Relaxed point defects in MgInCrO4 (Imma)

Each is one defect in a periodic cell, named by the atoms that it adds and removes. Nearby atoms may have rearranged, and its site needn't be the most stable one. Unless it was free, the lattice is the bulk crystal's, which may come from another functional.

One Cr vacancy (Cr11In12Mg12O48, net moment 1.4 μB), relaxed in r2SCAN:
83
Lattice="-9.0042 -3.099 -4.3521 18.0084 0 0 0 -6.1975 8.7039" pbc="T T T"
In 9.09 -3.08 -4.286
O -5.595 -3.036 -2.188
O 8.632 -3.037 -2.151
O -2.913 -2.883 -2.174
O -0.004 -2.925 -2.155
O 3.036 -2.917 -2.172
O 5.952 -2.895 -2.179
Cr 1.517 -1.562 -2.176
Cr 4.481 -1.583 -2.185
Cr 7.579 -1.563 -2.159
Cr 13.464 -1.564 -2.192
Cr -1.446 -1.543 -2.166
Mg 3.003 -4.671 -1.095
Mg -3.004 -4.624 -1.054
Mg 8.972 -4.688 -1.024
O 1.502 -1.569 -0.15
O 4.562 -1.568 -0.188
O 7.473 -1.565 -0.159
O 13.5 -1.558 -0.208
O -1.414 -1.53 -0.176
In 0.016 -3.1 0.02
In 6.012 -3.117 -0.001
In 11.964 -3.079 -0.048
In 6.02 -0.014 0.001
O 10.545 -4.668 0.149
O 10.602 -1.564 0.119
O -1.453 -4.654 0.169
O 1.476 -4.66 0.163
O 4.543 -4.665 0.16
O 7.462 -4.665 0.209
O -4.535 -4.635 0.174
Mg 3.06 -1.592 1.043
Mg 15.035 -1.528 1.03
Mg 8.997 -1.571 1.102
Cr -4.479 -4.647 2.15
O -2.978 -6.053 2.168
O 6.005 -6.067 2.183
O -5.965 -6.025 2.153
O 0.014 -6.038 2.176
O 3.016 -6.043 2.167
O 8.994 -6.012 2.174
Cr -1.486 -4.658 2.177
Cr 1.517 -4.662 2.176
Cr 4.52 -4.666 2.176
Cr 7.513 -4.676 2.203
Cr 10.522 -4.662 2.176
O 0.017 -3.281 2.186
O 3.02 -3.285 2.176
O 6.013 -3.271 2.184
O 8.999 -3.298 2.2
O 12.049 -3.312 2.179
O 15.038 -3.256 2.169
Mg -5.963 -7.752 3.25
Mg 6.009 -7.796 3.323
Mg -0.026 -7.731 3.31
O 13.581 -4.658 4.144
O 10.441 -7.759 4.235
O -1.509 -4.659 4.192
O 1.558 -4.663 4.189
O 4.488 -4.669 4.185
O 7.569 -4.688 4.178
O 10.498 -4.656 4.203
In 3.019 -6.222 4.333
In 3.026 -3.105 4.344
In -2.978 -6.206 4.353
In 9.079 -6.244 4.401
In 9.013 -3.119 4.36
In 15.023 -3.112 4.352
O -4.438 -7.758 4.511
O -1.528 -7.755 4.539
O 1.533 -7.754 4.503
O 4.449 -7.793 4.529
O 7.543 -7.765 4.561
Mg 0.032 -4.652 5.448
Mg 6.038 -4.7 5.407
Mg 12.071 -4.635 5.376
O -0.001 -6.405 6.525
O 3.036 -6.397 6.508
O 5.946 -6.441 6.526
O 15.093 -6.429 6.532
O 8.628 -6.287 6.541
O 12.412 -6.287 6.504
In 11.953 -6.244 8.637
